Relaxed structures: amorphous Hf45Zr28Si17Y10 oxide

A learned potential made each cell by melting and quenching, and DFT then relaxed it at 0 K.

A cell of the glass, with its volume free (Hf15O66Si6Y4Zr9), relaxed in r2SCAN+rVV10:
100
Lattice="10.7349 0 0 0 10.7349 0 0 0 10.7349" pbc="T T T"
O 7.811 0.225 0.064
O 2.513 2.53 0.198
Zr 0.94 6.933 0.377
O 7.757 7.922 0.518
Si 6.585 1.107 0.641
O 10.648 0.759 0.781
O 3.668 9.495 0.782
Hf 3.748 0.795 0.909
Si 2.923 3.944 0.879
O 1.7 5 1.021
O 7.367 2.465 1.104
Hf 8.268 6.067 1.36
Y 9.145 9.658 1.492
Hf 9.462 2.393 1.617
O 5.595 0.45 1.719
O 5.199 7.592 1.721
O 9.346 4.46 1.762
O 6.639 4.758 1.752
O 2.473 7.601 2.007
Si 3.856 8.478 2.039
O 3.631 3.482 2.236
O 10.652 6.791 2.197
O 2.556 0.775 2.405
O 0.511 2.784 2.59
O 0.326 9.402 2.585
O 9.471 0.753 2.964
Zr 0.33 4.769 2.965
O 7.663 6.424 3.244
Hf 0.802 0.607 3.257
O 8.569 2.915 3.536
O 4.163 9.053 3.538
O 8.142 9.105 3.456
Hf 7.389 4.44 3.731
Zr 1.238 7.999 3.689
O 1.994 5.573 3.809
Y 6.229 7.972 3.913
Zr 3.679 4.407 3.971
O 5.619 3.356 4.151
O 9.706 4.99 4.39
O 4.756 6.103 4.465
O 1.633 9.944 4.593
O 7.078 1.256 4.795
O 4.513 0.894 4.984
Hf 9.009 1.562 5.002
O 0.394 1.765 5.073
Si 5.706 1.977 5.094
Si 8.361 9.263 5.081
O 2.884 3.352 5.311
O 0.269 7.233 5.307
O 2.801 7.776 5.396
Zr 3.39 10.086 5.53
O 6.843 9.582 5.6
O 9.407 10.367 5.573
O 7.468 4.961 5.733
O 8.448 7.742 5.685
Si 4.136 6.886 5.751
Hf 9.341 6.01 6.029
O 5.331 7.815 6.183
Hf 1.611 2.508 6.529
O 5.696 2.645 6.611
O 2.568 0.833 6.766
O 8.612 2.413 6.833
O 0.405 5.009 6.82
O 3.42 5.924 6.868
Hf 1.434 6.823 6.9
Hf 7.195 3.821 7.431
O 4.287 9.8 7.447
Hf 6.367 9.188 7.561
O 1.877 8.674 7.709
O 10.322 7.297 7.862
O 6.5 0.41 7.982
O 8.75 5.278 7.985
Y 4.47 1.372 8.107
O 3.128 3.235 8.072
O 0.565 2.781 8.252
O 8.567 9.239 8.377
O 6.721 7.393 8.512
Y 8.441 0.919 8.628
O 5.618 4.527 8.599
O 10.654 0.322 8.726
Hf 3.666 5.006 8.717
Hf 0.115 9.116 8.731
Zr 10.546 4.575 8.879
O 1.596 5.711 9.082
Zr 8.6 7.245 9.207
Hf 3.377 9.101 9.247
O 7.601 2.997 9.257
O 3.974 7.073 9.53
O 5.436 9.267 9.64
O 2.939 0.378 9.686
Zr 0.895 1.613 9.979
O 1.629 8.551 10.134
O 7.215 5.73 10.322
O 5.377 1.83 10.392
O 10.262 3.072 10.44
O 9.908 5.946 10.389
Zr 5.786 7.486 10.421
O 10.047 8.421 10.442
Hf 6.308 3.894 10.606
O 4.168 4.533 10.703

A cell of the glass, with its volume free (Hf16O67Si6Y2Zr10), relaxed in r2SCAN+rVV10:
101
Lattice="10.77 0 0 0 10.77 0 0 0 10.77" pbc="T T T"
O 6.383 5.947 0.092
O 7.65 0.238 0.406
O 4.157 1.231 0.369
O 2.451 6.426 0.625
Hf 10.29 3.188 0.686
O 6.529 3.384 0.705
O 9.198 4.94 0.793
O 3.5 9.002 0.895
O 10.481 1.256 1.018
O 8.095 7.977 0.962
Y 5.464 10.068 1.071
Hf 5.077 4.874 1.375
Hf 0.454 6.066 1.359
O 1.095 8.297 1.469
Zr 0.937 10.391 1.728
O 9.832 9.715 1.867
Si 3.771 1.677 1.976
Hf 8.795 0.663 2.113
O 2.162 1.539 2.224
Si 6.982 2.889 2.191
O 4.242 3.179 2.226
O 8.648 2.798 2.301
Hf 2.939 7.792 2.381
O 6.69 1.322 2.474
O 0.297 3.866 2.521
O 4.632 6.449 2.594
O 6.406 8.97 2.739
O 4.412 0.464 2.891
O 9.935 6.563 2.919
Zr 8.552 8.34 2.855
O 6.591 4.204 3.033
O 1.651 6.391 3.105
O 1.847 9.592 3.416
O 10.662 0.888 3.543
Y 8.705 4.843 3.647
O 8.246 10.369 3.741
Hf 1.173 2.545 3.778
O 7.55 6.725 3.776
O 4.134 8.64 3.835
Hf 5.724 7.407 4.092
Zr 6.199 0.001 4.176
O 10.044 8.548 4.464
Zr 0.499 6.904 4.714
O 2.554 3.479 4.85
O 10.587 4.93 5.115
Hf 3.131 9.83 5.07
Zr 0.044 10.298 5.104
O 6.76 1.565 5.205
O 2.026 0.798 5.256
O 6.58 8.92 5.353
O 2.51 6.345 5.48
O 5.434 5.909 5.553
O 4.76 0.123 5.785
O 0.302 2.516 5.796
O 7.887 4.312 5.764
O 1.477 8.879 5.844
Hf 3.7 4.823 5.932
Si 0.157 4.024 6.433
O 3.915 8.556 6.513
O 9.473 10.353 6.498
O 8.543 7.118 6.576
O 4.242 2.855 6.677
O 0.359 6.783 6.809
Zr 8.001 9.106 6.841
Zr 5.792 1.512 6.937
Hf 2.271 2.077 6.874
Zr 6.968 6.037 6.976
Si 8.224 3.538 7.147
O 1.565 4.039 7.308
Hf 2.341 7.408 7.259
O 7.933 2.001 7.437
O 9.737 4.036 7.552
O 3.636 5.6 7.756
O 6.741 10.501 7.839
O 1.322 0.663 7.899
O 6.267 7.664 7.908
O 7.107 4.291 8.135
Hf 4.909 9.267 8.139
O 4.107 0.406 8.444
Zr 10.129 7.161 8.55
O 0.684 8.888 8.529
O 8.656 8.661 8.793
O 1.541 6.485 8.931
O 3.356 8.315 8.934
O 3.012 2.636 9.021
Si 0.582 10.491 8.974
O 8.38 6.146 9.1
O 9.865 0.29 9.197
O 5.823 2.009 9.151
Zr 8.035 0.926 9.345
Hf 2.556 4.731 9.415
Si 4.257 1.677 9.515
O 8.774 2.763 10.045
Hf 7.274 7.695 10.04
O 5.814 9.073 9.999
Hf 7.729 4.543 10.213
Hf 1.884 8.128 10.318
O 1.377 10.289 10.416
O 4.107 4.501 10.521
O 10.632 7.121 10.511
O 0.95 4.29 10.643

A cell of the glass, with its volume free (Hf15O66Si5Y4Zr10), relaxed in r2SCAN+rVV10:
100
Lattice="10.821 0 0 0 10.821 0 0 0 10.821" pbc="T T T"
O 3.618 3.617 0.129
O 7.273 0.062 0.179
O 7.256 7.559 0.245
Zr 0.071 4.031 0.381
O 0.885 2.02 0.507
O 9.633 5.503 0.553
O 5.166 9.001 0.683
O 9.071 1.76 1.028
Si 10.542 1.008 1.083
O 6.421 2.937 1.288
O 9.522 8.626 1.448
O 3.127 0.755 1.599
O 1.565 4.761 1.654
Hf 3.539 5.169 1.658
O 2.947 7.306 1.774
Hf 5.95 7.625 1.847
Zr 7.259 1.152 1.931
O 5.457 5.741 2.126
O 0.12 0.276 2.42
O 10.318 3.448 2.521
O 4.324 3.554 2.81
Si 8.87 9.083 2.815
O 7.381 8.359 3
O 8.306 10.595 3.14
O 5.686 0.739 3.182
Hf 3.755 1.665 3.16
Zr 6.362 4.215 3.157
O 7.807 5.577 3.22
O 1.85 2.403 3.503
O 7.831 2.721 3.477
Zr 0.972 4.569 3.623
O 4.862 8.387 3.594
Zr 2.957 7.813 3.676
Si 9.385 3.047 3.805
O 3.105 5.659 3.776
O 0.36 6.473 3.885
O 1.622 9.302 3.899
O 9.602 8.389 4.085
Zr 1.042 0.649 4.196
Y 6.398 9.823 4.443
Hf 9.141 6.333 4.462
O 9.93 1.74 4.594
O 9.739 4.369 4.708
O 3.205 0.5 4.763
O 5.682 4.359 5.068
O 1.71 4.258 5.413
Zr 0.469 8.464 5.408
O 10.721 10.39 5.546
Hf 3.673 4.886 5.625
O 2.429 7.535 5.783
O 7.557 6.91 5.854
O 6.909 0.809 5.97
O 1.242 1.643 6.199
O 3.814 2.948 6.169
O 10.078 6.876 6.232
O 8.304 9.597 6.232
Hf 9.114 0.692 6.254
O 5.385 9.528 6.449
O 4.889 6.485 6.651
Hf 3.091 0.95 6.765
Y 6.087 2.985 6.859
O 8.501 2.606 6.953
Si 6.492 6.426 7.014
Zr 1.386 3.346 7.232
O 2.582 9.907 7.243
Si 6.115 10.805 7.183
Hf 3.766 8.32 7.315
O 10.591 4.437 7.435
O 2.621 5.043 7.431
Hf 8.743 8.043 7.414
O 4.98 1.074 7.544
O 7.034 4.97 7.497
O 0.053 8.634 7.522
Y 0.664 6.437 8.146
O 9.814 0.437 8.152
O 6.819 7.58 8.154
Zr 8.825 4.14 8.275
O 2.39 2.046 8.549
O 7.056 10.646 8.484
O 4.919 3.942 8.667
O 2.757 7.222 8.697
O 9.266 6.304 8.773
O 4.717 8.956 9.007
O 7.219 2.634 9.23
Hf 0.225 9.737 9.199
Zr 3.374 5.039 9.334
O 8.842 8.908 9.321
Hf 8.578 1.133 9.672
O 9.733 2.984 9.67
O 1.312 4.76 9.7
Hf 6.521 9.132 9.904
O 2.011 10.29 10.02
O 0.435 7.921 10.081
O 4.672 1.15 10.223
Hf 5.502 2.854 10.295
Hf 2.713 1.288 10.528
O 10.184 0.038 10.638
Y 3.167 8.353 10.618
O 4.134 6.212 10.736
Hf 9.326 7.345 10.713

A cell of the glass, with its volume free (Hf15O66Si6Y4Zr9), relaxed in r2SCAN+rVV10:
100
Lattice="10.8514 0 0 0 10.8514 0 0 0 10.8514" pbc="T T T"
Si 6.131 4.96 0.106
O 0.44 9.954 0.209
Zr 9.749 5.642 0.253
O 8.395 9.538 0.356
O 9.575 3.541 0.516
O 5.414 6.399 0.472
Hf 3.983 8.241 0.542
O 2.656 5.197 0.561
O 5.61 9.467 0.916
Zr 1.421 0.86 0.994
O 5.997 1.35 1.194
O 3.349 1.563 1.221
O 8.724 7.089 1.188
Hf 10.01 8.64 1.249
O 5.427 3.958 1.272
O 3.1 9.841 1.49
Hf 7.693 10.837 1.698
O 0.342 2.124 2.137
Hf 4.643 0.109 2.21
O 10.505 5.23 2.242
Y 3.853 5.414 2.274
O 3.538 7.542 2.398
O 0.66 7.928 2.485
O 8.227 1.745 2.555
Hf 9.584 3.4 2.628
O 7.787 4.306 2.703
O 1.225 10.693 2.729
O 9.216 9.839 2.764
Zr 6.501 2.866 2.915
O 6.377 10.258 3.202
Hf 2.201 8.956 3.284
O 4.806 1.679 3.573
O 2.316 4.946 3.644
Zr 0.571 6.175 3.86
O 5.151 4.614 3.97
Y 0.559 1.251 4.235
O 3.892 10.081 4.156
O 9.984 2.965 4.509
O 5.771 7.197 4.52
O 10.072 7.359 4.697
O 2.066 7.488 4.787
Zr 9.669 9.316 4.754
Hf 5.768 9.178 4.884
O 2.34 2.221 5.015
O 7.082 2.567 4.978
Si 5.441 5.744 5.107
O 0.977 9.784 5.063
O 9.643 0.508 5.254
O 7.699 9.289 5.284
Hf 3.989 1.091 5.363
Zr 2.706 4.205 5.519
O 0.744 4.953 5.539
O 4.613 2.934 6.1
Si 6.183 3.302 6.093
O 6.502 4.928 6.098
O 4.129 5.842 6.119
Zr 9.055 2.218 6.237
O 5.507 0 6.253
Hf 1.478 8.417 6.489
O 9.014 4.318 6.795
O 9.733 8.923 6.859
O 5.824 8.541 6.965
O 3.113 0.496 7.141
O 10.788 2.448 7.232
O 0.633 6.764 7.329
O 3.289 8.57 7.282
Hf 7.756 9.482 7.327
O 2.066 3.852 7.375
O 8.281 0.619 7.508
O 6.872 2.865 7.497
Hf 0.106 4.656 7.454
Hf 4.55 6.923 7.972
Zr 4.59 10.127 8.067
Y 1.744 1.833 8.331
Hf 7.69 4.723 8.347
O 6.316 6.187 8.479
Hf 10.15 7.688 8.528
O 0.776 9.238 8.458
O 8.228 8.147 8.739
O 9.448 5.725 8.809
O 6.599 10.215 8.896
Zr 7.151 1.338 9.005
O 3.329 5.751 8.954
O 8.736 2.929 9.053
O 5.042 1.233 9.227
O 4.833 8.379 9.437
O 0.792 4.767 9.524
O 2.405 0.063 9.771
O 2.919 3.181 9.802
O 5.878 3.838 9.756
Si 2.388 4.789 9.885
Si 1.517 9.543 9.87
O 0.196 1.706 10.147
Si 9.556 2.31 10.33
O 2.35 8.257 10.312
O 10.636 7.432 10.466
Y 6.975 8.049 10.477
O 7.682 5.277 10.575
O 8.397 1.188 10.713
Hf 4.563 2.45 10.708

A cell of the glass, with its volume free (Hf15O66Si6Y4Zr9), relaxed in r2SCAN+rVV10:
100
Lattice="10.8116 0 0 0 10.8116 0 0 0 10.8116" pbc="T T T"
O 10.465 5.966 0.078
O 6.652 0.211 0.209
Hf 3.86 3.938 0.223
Zr 10.33 10.171 0.282
O 8.042 4.965 0.455
O 2.733 2.131 0.578
O 2.041 6.784 0.721
Si 5.944 1.759 0.838
Zr 3.313 0.12 0.885
O 5.117 5.462 0.897
O 8.229 9.257 1.105
O 7.408 2.391 1.226
O 0.18 3.408 1.218
O 3.761 8.987 1.217
Y 9.036 7.165 1.28
O 10.792 8.585 1.394
Zr 1.219 5.145 1.555
Hf 5.113 7.456 1.585
Hf 9.405 2.358 1.79
O 5.139 3.082 1.803
O 5.109 0.692 1.869
Hf 6.691 4.511 1.919
O 9.951 0.396 2.119
O 2.884 4.206 2.195
O 7.06 6.635 2.228
Hf 6.949 10.404 2.208
O 1.971 10.666 2.303
Y 1.985 8.34 2.36
O 6.012 8.876 2.741
O 8.433 3.949 3.037
O 3.766 6.982 2.955
O 0.972 6.34 3.283
O 9.325 6.855 3.59
Zr 0.668 0.52 3.698
O 7.502 0.851 3.668
O 10.305 2.31 3.667
Hf 3.691 3.025 3.698
O 5.827 5.101 3.77
Zr 7.416 6.502 4.32
O 1.426 9.292 4.324
O 2.194 1.852 4.406
Si 10.642 6.43 4.421
O 5.197 2.004 4.49
Hf 4.221 6.215 4.726
Si 6.57 1.318 4.913
Hf 9.145 3.371 4.895
O 3.431 4.395 5.06
O 5.808 7.446 5.096
O 10.495 4.998 5.196
O 0.236 0.43 5.593
O 7.877 4.944 5.59
O 2.817 7.389 5.587
O 0.171 7.467 5.637
Si 1.571 8.395 5.656
O 7.487 2.406 5.77
O 6.314 10.789 5.834
O 8.178 7.638 6.047
Hf 1.438 1.642 6.522
O 10.211 2.839 6.587
O 5.137 5.558 6.671
O 1.877 3.577 6.842
O 1.298 9.178 7.041
O 8.767 10.801 6.985
Zr 6.752 4.097 7.084
Zr 6.405 7.324 7.063
Si 7.185 10.626 7.195
O 3.061 0.67 7.329
O 5.026 3.079 7.291
Hf 0.24 4.694 7.272
Y 9.683 8.597 7.524
Hf 3.505 4.581 7.602
O 4.726 8.072 7.832
O 7.099 9.147 7.943
O 1.826 5.8 7.971
O 7.186 5.839 8.199
O 10.115 6.33 8.165
O 6.534 0.849 8.267
O 0.773 1.242 8.46
Hf 4.563 1.5 8.513
Y 9.278 1.666 8.467
O 8.025 3.536 8.531
Zr 2.095 10.049 8.76
O 3.242 3.088 9.038
O 10.558 3.818 9.048
O 4.131 5.792 9.249
Si 4.304 7.446 9.249
O 2.829 8.148 9.438
O 0.331 8.708 9.362
Hf 8.767 5.33 9.476
O 9.005 10.212 9.493
Zr 1.128 6.837 9.675
O 3.857 10.754 9.661
O 8.321 7.493 9.94
Hf 7.318 9.251 10.043
Hf 1.058 2.582 10.232
O 5.282 2.401 10.293
O 5.484 7.955 10.32
O 1.93 4.493 10.529
O 1.433 10.747 10.578
O 10.004 1.598 10.654

A cell of the glass, with its volume free (Hf16O67Si6Y2Zr10), relaxed in r2SCAN+rVV10:
101
Lattice="10.9218 0 0 0 10.9218 0 0 0 10.9218" pbc="T T T"
O 2.998 6.951 0.121
O 3.384 4.274 0.178
O 5.347 5.855 0.303
Hf 1.886 10.876 0.373
O 10.348 3.115 0.5
Zr 9.958 5.168 0.456
O 2.222 1.952 0.551
O 7.939 4.908 0.603
Si 3.832 5.699 0.824
O 7.26 2.276 0.869
Zr 1.146 7.424 0.999
Hf 8.027 0.257 1.302
Zr 7.151 6.666 1.298
O 9.243 7.027 1.368
O 6.166 10.679 1.51
O 0.797 5.575 1.736
O 0.612 0.279 1.911
O 3.087 10.336 1.988
O 0.13 8.701 2.185
Y 0.332 2.312 2.323
Hf 7.819 3.679 2.35
O 3.668 5.674 2.415
O 8.958 1.754 2.594
O 9.641 4.446 2.558
O 2.436 7.861 2.731
Hf 4.779 0.026 2.877
O 6.714 5.329 2.937
O 4.319 1.92 2.958
O 8.724 10.218 2.964
O 7.386 7.789 3.125
O 2.152 3.566 3.153
Hf 9.389 8.26 3.18
Y 1.517 9.855 3.446
Si 3.157 6.695 3.599
Hf 0.461 5.066 3.659
Si 3.176 2.568 3.92
O 7.076 2.775 4.037
O 6.411 10.867 4.15
Hf 8.145 0.931 4.296
O 10.323 6.666 4.282
O 0.007 3.308 4.392
O 4.489 6.997 4.433
O 2.167 1.325 4.462
O 1.984 6.126 4.609
Hf 6.422 6.825 4.618
O 4.083 10.232 4.78
O 10.168 8.985 4.983
O 4.017 3.183 5.23
O 1.893 8.921 5.435
O 9.319 1.87 5.596
O 0.357 0.127 5.85
Hf 6.314 3.459 5.818
O 7.185 5.357 5.751
Zr 0.568 7.519 5.949
O 6.462 8.331 5.915
Zr 0.41 2.274 6.03
Zr 5.864 10.268 6.003
O 8.426 10.497 5.977
Hf 2.608 10.756 6.204
O 6.723 1.438 6.266
Si 10.019 10.053 6.355
O 1.433 4.081 6.749
O 4.401 0.712 6.925
O 10.361 5.961 7.032
O 2.041 1.587 7.146
O 7.821 3.482 7.237
Zr 3.217 3.286 7.276
O 5.138 4.106 7.324
O 10.721 8.886 7.324
Hf 8.427 1.499 7.37
O 10.268 2.6 7.708
Hf 8.565 5.253 7.688
O 3.078 9.666 7.814
O 1.717 7.133 7.868
O 9.668 10.908 7.96
O 6.051 9.922 8.155
Hf 0.903 5.338 8.44
O 6.978 6.173 8.488
O 3.11 4.966 8.565
Zr 4.553 0.268 8.897
O 4.713 7.38 8.87
O 8.733 8.212 8.92
Hf 6.75 8.186 8.989
Zr 5.135 5.264 9.051
Hf 2.911 8.212 9.146
O 3.612 2.28 9.237
O 9.731 4.672 9.241
Zr 10.158 9.513 9.384
O 8.425 2.05 9.476
Hf 10.507 2.257 9.64
O 1.299 3.487 9.553
O 6.261 3.749 9.734
O 6.098 1.111 9.787
O 0.487 0.518 9.886
Si 6.959 2.405 10.186
O 3.504 10.087 10.229
O 0.426 6.322 10.254
Si 2.675 3.031 10.357
O 1.137 8.934 10.395
O 9.006 10.337 10.784
O 6.736 8.135 10.913
